Relaxed structures from a DFT study of Y in place of Hf paired with a vacancy of O at the 180° domain wall on (100) in polar orthorhombic (Pca21) HfO2

They can include metastable forms and reference structures, such as a clean host or a free molecule. Learned potentials proposed many of the starting structures, and made any amorphous part.

The defect with the wall at one place (Hf63O127Y, charge +1), relaxed in r2SCAN+rVV10:
191
Lattice="5.0433 5.0175 0 -5.0433 5.0175 0 0.0001 -0.3324 41.897" pbc="T T T"
O -1.256 3.908 0.115
O 3.787 3.909 0.114
O -3.818 6.093 0.498
O 1.225 6.093 0.499
Hf -0.196 2.421 1.148
Hf -0.196 7.439 1.148
Hf -2.677 4.737 1.485
Hf 2.366 4.737 1.485
O -1.012 5.825 2.091
O 4.031 5.825 2.091
O 1.089 3.368 2.495
O 1.089 8.386 2.495
O -1.443 3.395 2.725
O -1.443 8.413 2.725
O -3.467 5.746 3.199
O 1.576 5.745 3.199
Hf -0.191 4.745 3.765
Hf -0.191 9.763 3.765
Hf 2.339 2.382 4.096
Hf 2.339 7.4 4.096
O -0.914 1.391 4.654
O -0.914 6.408 4.654
O 1.074 3.744 5.13
O 1.074 8.762 5.131
O -1.446 3.748 5.337
O 3.598 3.748 5.336
O -3.422 6.402 5.839
O 1.621 6.402 5.839
Hf -0.193 2.374 6.381
Hf -0.193 7.391 6.381
Hf -2.712 4.713 6.711
Hf 2.331 4.713 6.711
O -0.897 5.695 7.253
O 4.147 5.695 7.253
O 1.077 3.336 7.759
O 1.077 8.353 7.759
O -1.448 3.334 7.954
O -1.448 8.351 7.954
O -3.425 5.686 8.462
O 1.618 5.686 8.462
Hf -0.19 4.69 8.993
Hf -0.19 9.707 8.993
Hf 2.326 2.357 9.325
Hf 2.326 7.374 9.325
O -0.915 1.347 9.876
O -0.915 6.365 9.876
O 1.063 3.704 10.378
O 1.063 8.722 10.378
O -1.453 3.702 10.587
O 3.59 3.702 10.586
O -3.443 6.357 11.059
O 1.6 6.357 11.059
Hf -0.2 2.314 11.61
Hf -0.2 7.332 11.61
Hf -2.733 4.679 11.94
Hf 2.309 4.679 11.939
O -0.963 5.677 12.527
O 4.079 5.678 12.527
O 1.064 3.307 12.984
O 1.065 8.324 12.983
O -1.455 3.285 13.22
O -1.455 8.302 13.219
O -3.56 5.722 13.622
O 1.485 5.721 13.623
Hf -0.175 4.633 14.226
Hf -0.175 9.651 14.225
Hf 2.311 2.305 14.552
Hf 2.311 7.322 14.553
O -1.336 5.954 15.235
O 3.709 5.955 15.238
O -3.82 3.756 15.592
O 1.222 3.755 15.596
O -1.277 3.488 15.834
O -1.277 8.506 15.831
O 1.285 1.296 16.209
O 1.287 6.315 16.209
Hf -2.368 4.944 16.835
Hf 2.677 4.943 16.835
Hf 0.114 2.613 17.163
Hf 0.115 7.635 17.163
O -1.533 1.513 17.824
O -1.535 6.536 17.819
O -3.645 3.956 18.203
O 1.4 3.953 18.21
O -1.123 3.939 18.444
O 3.923 3.947 18.441
O 0.904 1.574 18.925
O 0.905 6.583 18.916
Hf -2.371 2.564 19.446
Hf 2.68 2.562 19.45
Hf -4.902 4.932 19.785
Hf 0.146 4.915 19.773
O -1.651 5.902 20.373
O 3.385 5.919 20.395
O -3.645 3.554 20.824
O 1.401 3.542 20.855
O -1.12 8.554 21.028
O -1.111 3.523 21.062
O 0.838 0.879 21.603
O 0.862 5.881 21.557
Hf -2.378 4.896 22.067
Hf 2.655 4.896 22.055
Hf 0.13 2.574 22.433
Hf 0.135 7.548 22.368
O -1.636 1.534 23.047
O -1.68 6.58 22.956
O -3.657 3.886 23.422
O 1.383 3.918 23.506
O 3.884 3.891 23.587
O -1.146 3.935 23.668
O 0.856 6.603 24.197
O 0.873 1.543 24.321
Hf 2.676 2.527 24.712
Hf -2.388 2.594 24.732
Hf -5.001 4.819 24.858
Hf 0.141 4.891 25.05
O -1.603 5.938 25.573
O 3.506 5.935 25.65
O -3.696 3.785 26.073
O -1.093 3.499 26.242
O 1.418 3.451 26.189
O -1.1 8.568 26.235
O 0.949 5.91 26.763
Hf 2.721 4.891 27.344
Y -2.322 4.956 27.465
Hf 0.094 2.725 27.748
Hf 0.217 7.593 27.66
O -1.609 1.584 28.201
O -1.498 6.732 28.232
O -3.608 3.805 28.798
O 1.458 3.932 28.775
O 3.988 4.016 28.865
O 1.033 1.368 29.016
O -1.02 3.871 28.978
O 0.929 6.523 29.414
Hf 2.78 2.578 29.935
Hf -2.347 2.495 30.006
Hf -4.797 4.857 30.283
Hf 0.227 4.894 30.359
O 3.476 5.849 30.814
O -1.627 5.853 30.783
O 1.468 3.468 31.329
O -3.576 3.49 31.372
O -1.057 3.511 31.545
O -1.026 8.505 31.47
O 0.938 0.877 31.942
O 0.952 5.854 32.045
Hf 2.759 4.838 32.584
Hf -2.311 4.863 32.584
Hf 0.212 2.524 32.923
Hf 0.224 7.54 32.937
O -1.598 1.516 33.426
O -1.594 6.552 33.413
O 1.478 3.886 33.947
O -3.569 3.896 33.954
O -1.05 3.87 34.14
O 3.997 3.874 34.119
O 0.929 1.505 34.617
O 0.917 6.543 34.647
Hf -2.301 2.501 35.207
Hf 2.739 2.5 35.2
Hf -4.822 4.838 35.538
Hf 0.218 4.837 35.534
O -1.601 5.823 36.044
O 3.448 5.824 36.047
O -3.57 3.459 36.564
O 1.471 3.456 36.556
O -1.046 3.471 36.764
O -1.046 8.486 36.755
O 0.942 0.808 37.228
O 0.941 5.82 37.235
Hf -2.312 4.827 37.821
Hf 2.73 4.826 37.819
Hf 0.216 2.464 38.153
Hf 0.217 7.48 38.151
O -1.554 1.468 38.685
O -1.553 6.488 38.684
O -3.576 3.82 39.17
O 1.468 3.819 39.169
O -1.064 3.842 39.398
O 3.98 3.842 39.395
O 1.04 1.384 39.793
O 1.038 6.403 39.795
Hf -2.343 2.478 40.43
Hf 2.701 2.479 40.429
Hf -4.822 4.791 40.769
Hf 0.221 4.792 40.769
O -1.197 1.122 41.386
O -1.198 6.139 41.387
O 1.284 3.303 41.778
O 1.283 8.321 41.779

The defect with the wall at one place (Hf63O127Y, charge +1), relaxed in r2SCAN+rVV10:
191
Lattice="5.0433 5.0175 0 -5.0433 5.0175 0 0.0001 -0.3324 41.897" pbc="T T T"
O -1.266 3.885 0.115
O 3.777 3.885 0.115
O -3.828 6.077 0.49
O 1.215 6.077 0.49
Hf -0.18 2.427 1.123
Hf -0.18 7.444 1.123
Hf -2.662 4.752 1.452
Hf 2.381 4.753 1.451
O -1.011 5.851 2.099
O 4.032 5.851 2.099
O 1.098 3.41 2.49
O 1.097 8.428 2.491
O -1.426 3.427 2.725
O -1.426 8.444 2.724
O -3.452 5.794 3.198
O 1.591 5.794 3.197
Hf -0.181 4.804 3.736
Hf -0.181 9.822 3.735
Hf 2.35 2.438 4.066
Hf 2.35 7.455 4.067
O -0.893 1.458 4.657
O -0.895 6.475 4.659
O 1.094 3.818 5.125
O 1.095 8.836 5.127
O -1.431 3.831 5.33
O 3.612 3.831 5.327
O -3.404 6.49 5.847
O 1.639 6.489 5.846
Hf -0.171 2.471 6.35
Hf -0.172 7.489 6.35
Hf -2.69 4.804 6.682
Hf 2.353 4.801 6.683
O 4.165 5.8 7.249
O -0.878 5.803 7.254
O 1.093 3.454 7.758
O 1.092 8.473 7.759
O -1.426 3.445 7.943
O -1.428 8.454 7.942
O -3.387 5.803 8.48
O 1.655 5.808 8.475
Hf -0.17 4.826 8.959
Hf 4.87 4.83 8.96
Hf 2.349 2.486 9.304
Hf 2.35 7.516 9.293
O -0.866 1.514 9.861
O -0.869 6.513 9.882
O -3.95 3.864 10.379
O 1.093 3.855 10.366
O 3.615 3.875 10.539
O -1.436 3.883 10.568
O -3.376 6.535 11.134
O 1.648 6.541 11.09
Hf -0.174 2.502 11.579
Hf -0.159 7.525 11.561
Hf -2.685 4.824 11.942
Hf 2.349 4.855 11.887
O -0.887 0.83 12.483
O -0.892 5.864 12.567
O 1.094 3.504 12.96
O 1.11 8.494 12.986
O -1.398 8.511 13.103
O -1.41 3.472 13.17
O 1.648 5.778 13.74
O -3.409 5.838 13.835
Hf -0.175 4.813 14.236
Hf 4.857 4.869 14.224
Hf 2.44 2.572 14.387
Hf 2.357 7.51 14.544
O -0.843 1.502 15.148
O -1.085 6.441 15.217
O 1.052 8.843 15.567
O 1.116 3.525 15.66
O -1.412 3.84 15.726
O 3.586 3.882 15.736
O 1.6 6.493 16.273
Hf -0.164 7.575 16.875
Hf -0.344 2.61 16.952
Hf 2.336 4.84 17.197
Y -2.696 4.9 17.165
O -0.861 0.806 17.656
O -0.768 5.887 17.756
O 1.038 3.52 18.21
O 1.032 8.47 18.306
O -1.471 3.52 18.421
O 3.564 3.509 18.387
O -3.522 6.01 18.851
O 1.719 5.83 18.95
Hf -0.174 4.931 19.505
Hf 4.833 4.895 19.486
Hf 2.313 2.573 19.838
Hf 2.302 7.574 19.851
O -0.901 1.588 20.323
O -0.906 6.611 20.335
O 1.072 3.948 20.86
O -3.976 3.979 20.865
O -1.458 3.942 21.027
O 3.586 3.949 21.033
O 1.619 1.591 21.539
O 1.59 6.609 21.547
Hf -0.198 2.591 22.104
Hf -0.207 7.623 22.12
Hf -2.718 4.924 22.444
Hf 2.322 4.926 22.447
O -0.914 0.908 22.952
O -0.911 5.929 22.954
O 1.064 3.566 23.466
O 1.064 8.583 23.472
O -1.453 3.578 23.665
O 3.587 3.582 23.669
O -3.443 5.94 24.137
O 1.604 5.939 24.14
Hf -0.196 4.959 24.726
Hf 4.847 4.962 24.729
Hf -2.726 2.594 25.059
Hf 2.315 2.592 25.059
O -0.952 1.606 25.599
O -0.953 6.622 25.598
O -3.97 3.973 26.073
O 1.073 3.971 26.071
O -1.447 3.988 26.303
O 3.597 3.988 26.304
O 1.489 1.546 26.698
O 1.49 6.564 26.698
Hf -0.161 2.647 27.342
Hf -0.161 7.664 27.341
Hf -2.721 4.971 27.672
Hf 2.323 4.971 27.671
O -1.324 1.319 28.305
O -1.324 6.337 28.305
O 1.239 3.51 28.681
O 1.239 8.528 28.682
O -1.261 3.78 28.919
O 3.783 3.78 28.919
O -3.742 5.975 29.285
O 1.302 5.974 29.285
Hf -2.342 2.322 29.953
Hf -2.342 7.339 29.953
Hf -4.899 4.648 30.281
Hf 0.144 4.648 30.281
O -1.511 5.742 30.893
O 3.532 5.742 30.893
O 1.426 3.3 31.293
O 1.426 8.318 31.294
O -1.093 3.323 31.532
O -1.093 8.341 31.532
O -4.104 5.69 31.988
O 0.939 5.69 31.988
Hf -2.336 4.696 32.567
Hf 2.707 4.696 32.567
Hf 0.177 2.327 32.895
Hf 0.177 7.345 32.895
O -1.616 1.347 33.459
O -1.616 6.364 33.459
O -3.611 3.711 33.924
O 1.432 3.711 33.924
O -1.086 3.714 34.141
O 3.958 3.714 34.141
O 0.904 1.355 34.63
O 0.904 6.373 34.63
Hf -2.343 2.365 35.184
Hf -2.343 7.383 35.184
Hf -4.864 4.696 35.508
Hf 0.179 4.696 35.508
O -1.615 5.707 36.063
O 3.428 5.708 36.063
O -3.604 3.349 36.553
O 1.439 3.349 36.553
O -1.086 3.351 36.77
O -1.086 8.368 36.77
O 0.91 0.698 37.234
O 0.91 5.715 37.234
Hf -2.34 4.736 37.797
Hf 2.704 4.736 37.797
Hf 0.193 2.368 38.125
Hf 0.193 7.386 38.125
O -1.574 1.371 38.706
O -1.574 6.389 38.706
O -3.605 3.739 39.162
O 1.438 3.739 39.161
O -1.086 3.762 39.401
O 3.957 3.763 39.401
O 1.021 1.321 39.799
O 1.021 6.339 39.799
Hf -2.366 2.413 40.411
Hf 2.677 2.413 40.411
Hf -4.851 4.74 40.738
Hf 0.192 4.74 40.738
O -1.206 1.089 41.411
O -1.206 6.106 41.411
O 1.277 3.285 41.774
O 1.277 8.303 41.774

The defect with the wall at one place (Hf63O127Y, charge +1), relaxed in r2SCAN+rVV10:
191
Lattice="5.0433 5.0175 0 -5.0433 5.0175 0 0.0001 -0.3324 41.897" pbc="T T T"
O -1.27 3.899 0.116
O 3.773 3.899 0.116
O -3.832 6.083 0.503
O 1.211 6.083 0.503
Hf -0.207 2.412 1.139
Hf -0.208 7.43 1.139
Hf -2.688 4.727 1.476
Hf 2.356 4.727 1.476
O -1.024 5.817 2.096
O 4.019 5.817 2.096
O 1.079 3.36 2.496
O 1.079 8.377 2.496
O -1.453 3.386 2.727
O -1.453 8.403 2.726
O -3.477 5.736 3.204
O 1.566 5.736 3.204
Hf -0.2 4.737 3.756
Hf -0.2 9.755 3.756
Hf 2.33 2.374 4.086
Hf 2.33 7.391 4.086
O -0.924 1.38 4.66
O -0.924 6.397 4.66
O 1.066 3.733 5.132
O 1.066 8.751 5.131
O -1.453 3.74 5.338
O 3.59 3.74 5.338
O -3.429 6.394 5.844
O 1.614 6.394 5.843
Hf -0.2 2.364 6.373
Hf -0.2 7.381 6.372
Hf -2.72 4.703 6.702
Hf 2.323 4.703 6.701
O -0.903 5.687 7.258
O 4.139 5.687 7.258
O 1.071 3.328 7.761
O 1.071 8.345 7.76
O -1.454 3.323 7.957
O -1.454 8.34 7.955
O -3.431 5.676 8.467
O 1.612 5.675 8.467
Hf -0.196 4.681 8.985
Hf -0.196 9.698 8.984
Hf 2.319 2.348 9.315
Hf 2.32 7.365 9.317
O -0.919 1.336 9.882
O -0.924 6.352 9.881
O 1.057 3.692 10.381
O 1.059 8.711 10.376
O -1.458 3.692 10.591
O 3.586 3.695 10.586
O -3.447 6.349 11.067
O 1.596 6.345 11.063
Hf -0.203 2.304 11.603
Hf -0.204 7.321 11.6
Hf -2.735 4.673 11.932
Hf 2.305 4.665 11.93
O -0.961 5.666 12.533
O 4.071 5.672 12.538
O 1.062 3.296 12.991
O 1.064 8.316 12.974
O -1.452 3.279 13.224
O -1.461 8.284 13.215
O -3.559 5.71 13.639
O 1.487 5.707 13.63
Hf -0.173 4.624 14.221
Hf -0.179 9.633 14.215
Hf 2.323 7.311 14.534
Hf 2.307 2.296 14.553
O -1.328 5.946 15.244
O 3.719 5.945 15.257
O -3.816 3.735 15.567
O 1.224 3.747 15.608
O -1.278 8.491 15.813
O -1.268 3.467 15.853
O 1.309 6.299 16.202
O 1.286 1.299 16.256
Hf -2.365 4.932 16.835
Hf 2.674 4.93 16.817
Hf 0.114 7.583 17.125
Hf 0.105 2.619 17.195
O -1.518 6.503 17.823
O -1.486 1.459 17.909
O -3.675 3.937 18.147
O 1.372 3.967 18.233
O 3.877 3.894 18.367
O -1.155 3.934 18.462
O 0.938 6.61 18.929
O 0.944 1.557 19.045
Hf -2.377 2.616 19.518
Hf 2.689 2.553 19.481
Hf -5.014 4.88 19.605
Hf 0.134 4.945 19.81
O -1.564 6.006 20.391
O 3.584 6.019 20.485
O -3.698 3.838 20.811
O 1.409 3.497 20.934
O -1.102 3.564 21.027
O -1.105 8.621 21.005
O 0.987 5.976 21.503
Hf 2.722 4.929 22.12
Y -2.343 4.999 22.244
Hf 0.207 7.628 22.419
Hf 0.075 2.758 22.509
O -1.617 1.62 22.992
O -1.493 6.765 23.01
O 1.444 3.962 23.531
O -3.625 3.834 23.562
O 3.974 4.053 23.637
O -1.033 3.907 23.748
O 1.029 1.398 23.777
O 0.922 6.552 24.175
Hf 2.768 2.613 24.703
Hf -2.358 2.529 24.778
Hf -4.81 4.894 25.052
Hf 0.213 4.931 25.124
O -1.64 5.888 25.551
O 3.467 5.884 25.588
O -3.591 3.528 26.14
O 1.455 3.507 26.094
O -1.039 8.538 26.237
O -1.07 3.546 26.313
O 0.926 0.915 26.711
O 0.938 5.891 26.814
Hf -2.322 4.897 27.352
Hf 2.747 4.873 27.353
Hf 0.199 2.562 27.692
Hf 0.211 7.577 27.706
O -1.615 1.556 28.191
O -1.611 6.593 28.177
O -3.58 3.932 28.726
O 1.467 3.921 28.717
O -1.06 3.91 28.902
O 3.988 3.913 28.881
O 0.907 1.545 29.394
O 0.895 6.582 29.423
Hf -2.313 2.536 29.97
Hf 2.728 2.534 29.964
Hf -4.837 4.874 30.309
Hf 0.204 4.874 30.305
O -1.63 5.846 30.799
O 3.419 5.846 30.802
O -3.583 3.487 31.338
O 1.458 3.484 31.33
O -1.058 3.496 31.511
O -1.058 8.511 31.503
O 0.902 0.826 32.028
O 0.9 5.838 32.035
Hf -2.322 4.845 32.581
Hf 2.721 4.844 32.579
Hf 0.197 2.513 32.919
Hf 0.198 7.529 32.917
O -1.624 1.523 33.419
O -1.624 6.542 33.418
O 1.457 3.875 33.95
O -3.586 3.876 33.951
O -1.069 3.867 34.132
O 3.975 3.867 34.129
O 0.898 1.511 34.643
O 0.896 6.53 34.644
Hf -2.324 2.492 35.196
Hf 2.72 2.493 35.195
Hf -4.843 4.828 35.526
Hf 0.2 4.829 35.527
O -1.619 5.815 36.048
O 3.425 5.815 36.048
O -3.589 3.451 36.562
O 1.454 3.451 36.562
O -1.065 3.46 36.762
O -1.065 8.477 36.761
O 0.921 0.794 37.237
O 0.921 5.812 37.238
Hf -2.33 4.819 37.811
Hf 2.713 4.819 37.811
Hf 0.201 2.456 38.143
Hf 0.201 7.474 38.143
O -1.569 1.46 38.689
O -1.569 6.477 38.689
O -3.591 3.81 39.171
O 1.453 3.809 39.171
O -1.079 3.834 39.399
O 3.964 3.834 39.399
O 1.023 1.377 39.799
O 1.023 6.395 39.799
Hf -2.357 2.467 40.422
Hf 2.687 2.468 40.422
Hf -4.836 4.782 40.759
Hf 0.207 4.782 40.759
O -1.212 1.112 41.392
O -1.212 6.129 41.392
O 1.269 3.295 41.78
O 1.269 8.312 41.78

The defect with the wall at one place (Hf63O127Y, charge +1), relaxed in r2SCAN+rVV10:
191
Lattice="5.0433 5.0175 0 -5.0433 5.0175 0 0.0001 -0.3324 41.897" pbc="T T T"
O -1.272 3.894 0.12
O 3.771 3.894 0.119
O -3.829 6.084 0.489
O 1.214 6.084 0.489
Hf -0.185 2.429 1.14
Hf -0.185 7.447 1.14
Hf -2.663 4.754 1.471
Hf 2.381 4.754 1.471
O -0.999 5.84 2.107
O 4.044 5.841 2.107
O 1.112 3.391 2.493
O 1.112 8.408 2.493
O -1.415 3.417 2.733
O -1.415 8.434 2.733
O -3.438 5.776 3.205
O 1.605 5.776 3.205
Hf -0.155 4.77 3.76
Hf -0.155 9.788 3.76
Hf 2.386 2.405 4.091
Hf 2.386 7.423 4.091
O -0.861 1.422 4.673
O -0.861 6.44 4.673
O 1.134 3.778 5.135
O 1.134 8.796 5.135
O -1.386 3.785 5.347
O 3.657 3.785 5.346
O -3.356 6.44 5.86
O 1.687 6.44 5.86
Hf -0.119 2.422 6.381
Hf -0.119 7.44 6.381
Hf -2.631 4.757 6.715
Hf 2.412 4.757 6.715
O -0.81 5.743 7.273
O 4.233 5.743 7.273
O 1.164 3.39 7.775
O 1.164 8.408 7.776
O -1.357 3.385 7.966
O -1.358 8.402 7.964
O -3.316 5.74 8.497
O 1.727 5.741 8.496
Hf -0.089 4.752 8.997
Hf -0.09 9.769 8.996
Hf 2.438 2.416 9.336
Hf 2.437 7.433 9.338
O -0.778 1.43 9.891
O -0.78 6.447 9.893
O -3.857 3.78 10.406
O 1.186 3.779 10.403
O -1.333 3.784 10.59
O 3.711 3.785 10.585
O -3.286 6.446 11.125
O 1.757 6.447 11.123
Hf -0.064 2.411 11.615
Hf -0.065 7.431 11.615
Hf -2.583 4.75 11.957
Hf 2.461 4.747 11.955
O -0.753 0.715 12.516
O -0.753 5.734 12.518
O 1.212 3.381 13.023
O 1.211 8.4 13.031
O -1.307 3.378 13.215
O -1.311 8.383 13.207
O 1.779 5.734 13.747
O -3.262 5.727 13.758
Hf -0.036 4.739 14.23
Hf -0.043 9.763 14.236
Hf 2.486 2.401 14.578
Hf 2.487 7.434 14.574
O -0.729 1.425 15.15
O -0.742 6.415 15.16
O 1.233 3.755 15.628
O -3.804 3.777 15.655
O 3.767 3.782 15.802
O -1.287 3.789 15.863
O -3.215 6.441 16.435
O 1.784 6.436 16.35
Hf -0.012 7.419 16.833
Hf -0.019 2.415 16.878
Hf 2.499 4.752 17.149
Hf -2.516 4.725 17.244
O -0.726 0.741 17.798
O -0.723 5.771 17.895
O 1.243 3.428 18.225
O 1.274 8.372 18.256
O -1.245 8.394 18.356
O -1.247 3.366 18.491
O 1.903 5.674 18.973
O -3.32 5.699 19.13
Hf -0.049 9.727 19.484
Hf 2.577 2.421 19.637
Hf 0.062 4.798 19.63
Hf -2.471 2.386 19.805
O -1.105 6.246 20.528
O -0.754 1.242 20.643
O 1.184 8.572 20.828
O 1.251 3.274 20.918
O -1.243 3.717 21.023
O 3.748 3.733 20.968
O 1.205 5.99 21.3
Hf 2.509 4.737 22.224
Y -2.609 4.895 22.234
Hf -0.011 7.393 22.268
Hf -0.185 2.522 22.376
O -1.778 6.691 22.926
O 3.198 6.494 22.967
O -3.862 3.674 23.493
O 1.211 3.782 23.47
O -1.267 3.754 23.691
O 3.763 3.891 23.676
O 0.813 1.258 23.761
O 0.702 6.355 24.017
Hf -2.584 2.411 24.721
Hf 2.552 2.473 24.693
Hf 0.035 9.785 25.011
Hf -0.001 4.77 25.059
O -1.827 5.758 25.493
O 3.269 5.775 25.544
O 1.255 3.396 26.055
O 1.254 8.428 26.092
O -1.244 8.422 26.237
O -1.267 3.425 26.279
O 0.749 0.802 26.68
O 0.749 5.793 26.729
Hf -2.504 4.788 27.317
Hf 2.56 4.779 27.311
Hf 0.022 2.451 27.658
Hf 0.033 7.467 27.669
O -1.778 6.475 28.143
O 3.261 6.465 28.16
O -3.747 3.825 28.688
O 1.297 3.819 28.677
O -1.224 3.807 28.878
O 3.822 3.809 28.863
O 0.752 1.448 29.363
O 0.746 6.475 29.379
Hf -2.469 2.442 29.942
Hf 2.572 2.441 29.933
Hf -4.987 4.779 30.281
Hf 0.055 4.777 30.277
O -1.765 5.764 30.772
O 3.282 5.764 30.777
O 1.323 3.405 31.303
O 1.323 8.424 31.31
O -1.195 3.413 31.495
O -1.196 8.428 31.488
O 0.772 0.747 32
O 0.772 5.761 32.003
Hf -2.446 4.777 32.558
Hf 2.597 4.775 32.557
Hf 0.081 2.439 32.898
Hf 0.081 7.456 32.896
O -1.735 6.468 33.4
O 3.309 6.466 33.401
O -3.694 3.806 33.929
O 1.349 3.805 33.929
O -1.172 3.8 34.121
O 3.871 3.8 34.119
O 0.803 1.447 34.621
O 0.802 6.465 34.622
Hf -2.42 2.433 35.179
Hf 2.623 2.433 35.179
Hf -4.932 4.768 35.513
Hf 0.111 4.768 35.513
O -1.694 5.768 36.035
O 3.349 5.768 36.036
O -3.664 3.406 36.549
O 1.379 3.406 36.548
O -1.141 3.413 36.761
O -1.141 8.43 36.76
O 0.853 0.751 37.222
O 0.854 5.769 37.222
Hf -2.394 4.786 37.803
Hf 2.65 4.786 37.803
Hf 0.148 2.421 38.135
Hf 0.148 7.438 38.135
O -1.612 1.415 38.69
O -1.612 6.432 38.69
O -3.635 3.773 39.162
O 1.409 3.773 39.162
O -1.119 3.8 39.403
O 3.925 3.8 39.403
O 0.992 1.35 39.788
O 0.992 6.368 39.788
Hf -2.388 2.436 40.423
Hf 2.656 2.436 40.423
Hf -4.866 4.761 40.754
Hf 0.178 4.761 40.754
O -1.221 1.107 41.407
O -1.221 6.124 41.407
O 1.265 3.297 41.776
O 1.265 8.315 41.776

The defect with the wall at one place (Hf63O127Y, charge +1), relaxed in r2SCAN+rVV10:
191
Lattice="5.0433 5.0175 0 -5.0433 5.0175 0 0.0001 -0.3324 41.897" pbc="T T T"
O -1.276 3.878 0.115
O 3.767 3.878 0.115
O -3.836 6.063 0.498
O 1.207 6.063 0.498
Hf -0.205 2.397 1.134
Hf -0.205 7.415 1.134
Hf -2.684 4.715 1.47
Hf 2.359 4.715 1.47
O -1.02 5.803 2.1
O 4.024 5.803 2.1
O 1.086 3.347 2.494
O 1.086 8.364 2.494
O -1.444 3.373 2.726
O -1.444 8.39 2.726
O -3.466 5.724 3.206
O 1.577 5.724 3.206
Hf -0.188 4.723 3.753
Hf -0.188 9.741 3.753
Hf 2.348 2.359 4.085
Hf 2.348 7.377 4.085
O -0.903 1.369 4.663
O -0.903 6.387 4.663
O 1.087 3.722 5.133
O 1.087 8.739 5.133
O -1.432 3.73 5.338
O 3.611 3.73 5.337
O -3.401 6.383 5.852
O 1.642 6.383 5.852
Hf -0.173 2.356 6.371
Hf -0.173 7.373 6.371
Hf -2.689 4.692 6.704
Hf 2.354 4.692 6.703
O -0.866 5.673 7.26
O 4.178 5.673 7.259
O 1.103 3.318 7.768
O 1.103 8.335 7.769
O -1.422 3.311 7.953
O -1.422 8.328 7.952
O -3.382 5.663 8.485
O 1.661 5.663 8.484
Hf -0.157 4.673 8.983
Hf -0.158 9.69 8.983
Hf 2.366 2.34 9.321
Hf 2.366 7.357 9.323
O -0.854 1.347 9.873
O -0.856 6.363 9.875
O 1.106 3.692 10.394
O 1.106 8.711 10.395
O -1.411 3.698 10.574
O 3.632 3.699 10.57
O -3.365 6.359 11.108
O 1.678 6.358 11.107
Hf -0.15 2.314 11.598
Hf -0.151 7.333 11.598
Hf -2.673 4.655 11.939
Hf 2.37 4.652 11.938
O -0.84 5.634 12.499
O 4.203 5.631 12.494
O 1.119 3.277 13.011
O 1.118 8.296 13.015
O -1.404 3.273 13.193
O -1.406 8.281 13.189
O -3.361 5.618 13.736
O 1.681 5.625 13.729
Hf -0.137 4.63 14.212
Hf -0.142 9.65 14.214
Hf 2.382 7.328 14.55
Hf 2.382 2.297 14.557
O -0.839 1.31 15.114
O -0.847 6.304 15.137
O 1.122 3.644 15.62
O 1.123 8.672 15.636
O -1.398 3.667 15.835
O 3.652 3.662 15.793
O 1.679 6.316 16.334
O -3.341 6.314 16.385
Hf -0.138 2.271 16.839
Hf -0.124 7.292 16.817
Hf 2.38 4.631 17.143
Hf -2.649 4.602 17.208
O 4.185 5.621 17.753
O -0.855 5.636 17.855
O 1.134 3.259 18.216
O 1.161 8.234 18.236
O -1.358 8.267 18.355
O -1.364 3.238 18.45
O 1.687 5.525 18.975
O -3.396 5.582 19.061
Hf -0.117 4.544 19.525
Hf -0.14 9.603 19.476
Hf -2.561 7.309 19.629
Hf 2.42 7.238 19.802
O -0.815 1.174 20.458
O -1.132 6.105 20.522
O 1.115 8.561 20.814
O 1.171 3.194 20.914
O -1.322 3.498 21.031
O 3.643 3.581 20.992
O 1.515 6.143 21.437
Hf -0.148 7.266 22.119
Hf -0.257 2.228 22.281
Y -2.608 4.59 22.407
Hf 2.323 4.555 22.415
O 4.018 5.544 22.984
O -0.822 5.657 23.088
O 1.039 3.325 23.464
O 1.052 8.213 23.525
O -1.417 3.188 23.721
O -1.48 8.218 23.663
O -3.763 5.897 23.791
O 1.589 5.643 24.068
Hf -0.184 9.569 24.711
Hf -0.094 4.652 24.784
Hf 2.269 2.237 25.033
Hf 2.314 7.254 25.074
O -1.483 5.827 25.63
O 3.688 5.863 25.701
O -3.812 3.7 26.064
O 1.243 3.665 26.086
O -1.264 3.434 26.309
O -1.272 8.42 26.265
O 1.212 1.189 26.587
O 1.165 6.182 26.582
Hf -2.394 4.868 27.335
Hf 2.664 4.851 27.326
Hf 0.1 2.528 27.66
Hf 0.11 7.564 27.669
O -1.604 1.471 28.237
O -1.572 6.489 28.229
O -3.661 3.885 28.677
O 1.382 3.884 28.67
O -1.136 3.865 28.906
O 3.907 3.877 28.884
O 0.891 1.482 29.338
O 0.884 6.51 29.344
Hf 2.666 2.493 29.944
Hf -2.376 2.491 29.953
Hf -4.903 4.849 30.288
Hf 0.138 4.848 30.28
O -1.667 5.83 30.81
O 3.384 5.829 30.814
O -3.647 3.464 31.305
O 1.397 3.462 31.298
O -1.118 3.469 31.509
O -1.119 8.482 31.499
O 0.861 0.807 32.002
O 0.862 5.823 32.001
Hf -2.375 4.817 32.568
Hf 2.667 4.816 32.566
Hf 0.143 2.483 32.902
Hf 0.145 7.5 32.901
O -1.664 1.486 33.417
O -1.663 6.505 33.417
O -3.637 3.841 33.932
O 1.406 3.841 33.931
O -1.117 3.836 34.129
O 3.926 3.836 34.125
O 0.86 1.477 34.628
O 0.859 6.495 34.627
Hf -2.367 2.461 35.185
Hf 2.677 2.461 35.185
Hf -4.884 4.799 35.515
Hf 0.159 4.8 35.516
O -1.651 5.792 36.044
O 3.392 5.791 36.044
O -3.626 3.427 36.551
O 1.418 3.427 36.551
O -1.101 3.433 36.761
O -1.101 8.45 36.76
O 0.891 0.769 37.228
O 0.892 5.787 37.228
Hf -2.361 4.796 37.804
Hf 2.682 4.795 37.803
Hf 0.174 2.432 38.134
Hf 0.174 7.449 38.134
O -1.589 1.429 38.689
O -1.589 6.447 38.689
O -3.613 3.78 39.164
O 1.43 3.78 39.164
O -1.1 3.808 39.399
O 3.943 3.808 39.399
O 1.006 1.351 39.793
O 1.006 6.369 39.793
Hf -2.373 2.439 40.418
Hf 2.67 2.439 40.417
Hf -4.852 4.757 40.753
Hf 0.191 4.757 40.753
O -1.221 1.091 41.396
O -1.221 6.109 41.396
O 1.262 3.276 41.776
O 1.262 8.294 41.776
